Relaxed point defects in InP (F-43m)

Each is one defect in a periodic cell, named by the atoms that it adds and removes. Nearby atoms may have rearranged, and its site needn't be the most stable one. Unless it was free, the lattice is the bulk crystal's, which may come from another functional.

Ge in place of one P atom (GeIn64P63, charge -1), relaxed in r2SCAN+rVV10:
128
Lattice="-11.7714 0 11.7714 0 11.7714 11.7714 -11.7714 11.7714 0" pbc="T T T"
In -11.769 11.768 0.004
In -5.88 2.945 2.944
In -0.003 2.943 2.946
In -8.83 5.895 2.943
In -11.775 8.844 2.945
In -14.698 11.771 2.945
In -8.832 11.769 2.939
P -4.414 4.42 4.419
P -7.355 7.361 4.416
P -10.29 10.281 4.431
P -13.263 13.256 4.435
In -8.828 2.945 5.893
In -2.952 2.943 5.893
In -11.776 5.885 5.891
In -5.888 5.891 5.883
In -8.834 8.825 5.891
In -11.774 11.771 5.868
P -7.352 4.42 7.357
P -10.304 7.358 7.355
P -4.414 7.358 7.357
P -13.241 10.298 7.356
P -7.354 10.297 7.354
P -16.185 13.236 7.355
P -10.303 13.242 7.351
P -13.248 16.19 7.357
In -5.876 2.943 8.818
In -14.712 5.881 8.832
In -8.832 5.897 8.819
In -2.941 5.89 8.829
In -11.775 8.825 8.828
In -5.887 8.834 8.828
In -20.598 11.772 8.846
In -14.716 11.767 8.826
In -8.83 11.772 8.82
In -11.773 14.716 8.821
In -11.768 2.94 8.851
P -10.282 4.432 10.281
P -13.237 7.348 10.306
P -7.352 7.356 10.295
P -16.185 10.297 10.302
P -10.299 10.297 10.299
P -4.412 10.296 10.296
P -13.245 13.243 10.298
P -7.357 13.239 10.298
P -19.106 13.256 10.279
P -16.185 16.191 10.294
P -10.302 16.186 10.299
P -13.245 19.131 10.297
In -14.694 2.941 11.776
In -8.824 2.944 11.768
In -17.653 5.886 11.768
In -11.768 5.864 11.775
In -5.876 5.897 11.774
In -20.598 8.844 11.769
In -14.714 8.824 11.768
In -8.828 8.822 11.771
In -2.95 8.825 11.774
In -17.673 11.771 11.769
In -11.774 11.77 11.769
In -5.878 11.773 11.772
In -14.722 14.716 11.771
In -8.827 14.717 11.769
In -11.772 17.666 11.772
P -16.187 7.357 13.239
P -10.299 7.351 13.244
P -13.245 10.298 13.245
P -7.356 10.297 13.241
Ge -22.071 13.249 13.242
P -16.191 13.242 13.241
P -10.3 13.242 13.243
P -4.41 13.241 13.247
P -19.108 16.204 13.225
P -13.244 16.186 13.241
P -7.357 16.186 13.245
P -16.184 19.13 13.247
P -10.3 19.133 13.243
P -13.262 22.051 13.233
P -13.262 4.432 13.261
P -19.111 10.281 13.252
In -14.724 5.896 14.711
In -17.651 8.825 14.71
In -11.773 8.822 14.715
In -14.723 11.773 14.714
In -8.827 11.77 14.716
In -17.678 14.713 14.712
In -11.775 14.717 14.717
In -20.603 17.635 14.71
In -14.719 17.657 14.718
In -17.658 20.596 14.717
P -13.249 7.356 16.191
P -16.189 10.297 16.19
P -10.302 10.298 16.188
P -19.115 13.227 16.2
P -13.245 13.239 16.187
P -7.356 13.243 16.188
P -22.089 16.204 16.206
P -16.189 16.177 16.183
P -10.299 16.186 16.187
P -19.134 19.12 16.18
P -13.241 19.124 16.185
P -16.186 22.07 16.183
In -20.603 14.713 17.637
In -11.769 5.897 17.666
In -14.714 8.834 17.657
In -17.652 11.779 17.662
In -11.772 11.773 17.666
In -14.717 14.717 17.661
In -17.661 17.652 17.654
In -20.597 20.596 17.657
In -14.715 20.598 17.657
In -17.657 23.539 17.658
P -13.247 10.297 19.132
P -16.186 13.243 19.13
P -10.297 13.241 19.134
P -19.133 16.177 19.126
P -13.238 16.177 19.134
P -22.067 19.129 19.131
P -16.186 19.12 19.129
P -19.132 22.07 19.13
In -11.768 8.825 20.594
In -14.72 11.779 20.595
In -17.654 14.717 20.598
In -20.597 17.658 20.596
In -17.658 20.598 20.6
P -13.258 13.226 22.059
P -16.182 16.177 22.077
P -19.13 19.124 22.074
P -22.082 22.053 22.054

Ge in place of one P atom (GeIn64P63, atomic moments summing to 0.6 μB), relaxed in r2SCAN+rVV10:
128
Lattice="-11.7714 0 11.7714 0 11.7714 11.7714 -11.7714 11.7714 0" pbc="T T T"
In -2.93 -0.002 2.93
In -8.833 5.89 2.942
In -2.959 5.902 2.945
In -11.775 8.837 2.944
In -5.879 8.816 2.948
In -8.818 11.759 2.961
P -4.415 4.406 4.412
P -7.354 7.347 4.419
P -10.29 10.27 4.435
P -13.234 13.247 4.405
In -2.943 2.944 5.883
In -5.886 5.879 5.886
In -0.006 5.902 5.899
In -14.713 8.829 5.885
In -8.826 8.815 5.896
In -2.947 8.828 5.885
In -11.762 11.77 5.874
In -5.877 11.767 5.897
P -7.36 4.407 7.358
P -4.417 7.349 7.356
P -10.311 7.356 7.356
P -13.243 10.305 7.353
P -7.357 10.292 7.358
P -16.186 13.231 7.357
P -10.299 13.241 7.354
P -13.242 16.177 7.357
In -5.889 2.943 8.829
In -14.716 5.885 8.83
In -8.828 5.904 8.812
In -2.948 5.878 8.825
In -17.661 8.829 8.833
In -11.774 8.835 8.826
In -5.887 8.828 8.826
In -0.008 8.811 8.814
In -14.712 11.77 8.835
In -8.827 11.772 8.825
In -2.961 11.767 8.811
In -11.766 14.713 8.83
In -8.825 17.654 8.828
P -10.305 4.442 10.272
P -13.249 7.366 10.297
P -7.358 7.355 10.299
P -16.193 10.304 10.303
P -10.299 10.3 10.3
P -4.417 10.291 10.296
P -19.14 13.248 10.309
P -13.242 13.243 10.303
P -7.356 13.24 10.3
P -16.188 16.176 10.302
P -10.3 16.186 10.303
P -13.25 19.116 10.293
In -0.02 11.754 11.749
In -8.834 3.013 11.769
In -11.779 5.896 11.766
In -5.874 5.901 11.767
In -20.602 8.838 11.771
In -14.72 8.835 11.772
In -8.83 8.83 11.772
In -2.957 8.812 11.764
In -17.673 11.771 11.783
In -11.772 11.771 11.773
In -5.882 11.771 11.769
In -14.716 14.712 11.778
In -8.828 14.714 11.77
In -11.772 17.662 11.774
In -5.886 17.654 11.768
P -13.269 4.439 13.24
P -16.189 7.355 13.235
P -10.3 7.355 13.245
P -13.246 10.3 13.246
P -7.356 10.3 13.243
Ge -22.076 13.211 13.238
P -16.192 13.241 13.246
P -10.301 13.243 13.244
P -4.411 13.241 13.242
P -19.105 16.21 13.246
P -13.243 16.185 13.245
P -7.36 16.185 13.243
P -10.302 19.131 13.244
P -13.265 22.04 13.228
P -19.113 10.273 13.256
P -16.187 19.124 13.253
In -11.769 3.012 14.713
In -11.772 8.831 14.715
In -5.883 8.835 14.717
In -14.721 11.772 14.718
In -8.831 11.771 14.714
In -17.667 14.709 14.724
In -11.775 14.714 14.717
In -5.888 14.712 14.708
In -20.594 17.666 14.721
In -14.717 17.654 14.72
P -13.246 7.355 16.186
P -16.187 10.292 16.188
P -10.302 10.3 16.19
P -19.108 13.224 16.208
P -13.246 13.239 16.189
P -7.361 13.243 16.185
P -22.069 16.212 16.212
P -16.188 16.182 16.189
P -10.303 16.185 16.185
P -19.123 19.135 16.192
P -13.243 19.124 16.187
P -16.178 22.076 16.185
In -20.593 14.709 17.649
In -8.828 8.834 17.661
In -11.776 11.772 17.663
In -5.891 11.769 17.652
In -14.718 14.715 17.661
In -8.837 14.712 17.658
In -17.656 17.657 17.661
In -11.777 17.655 17.659
P -13.248 10.29 19.127
P -16.19 13.244 19.126
P -10.304 13.24 19.135
P -19.128 16.181 19.128
P -13.246 16.182 19.131
P -22.062 19.123 19.127
P -16.185 19.13 19.132
P -19.13 22.075 19.135
In -17.656 14.714 20.599
In -11.783 14.709 20.609
In -20.612 23.54 20.613
P -13.269 13.221 22.045
P -22.088 22.039 22.048
P -16.185 16.18 22.073
P -19.131 19.125 22.075
In -14.706 14.707 23.535
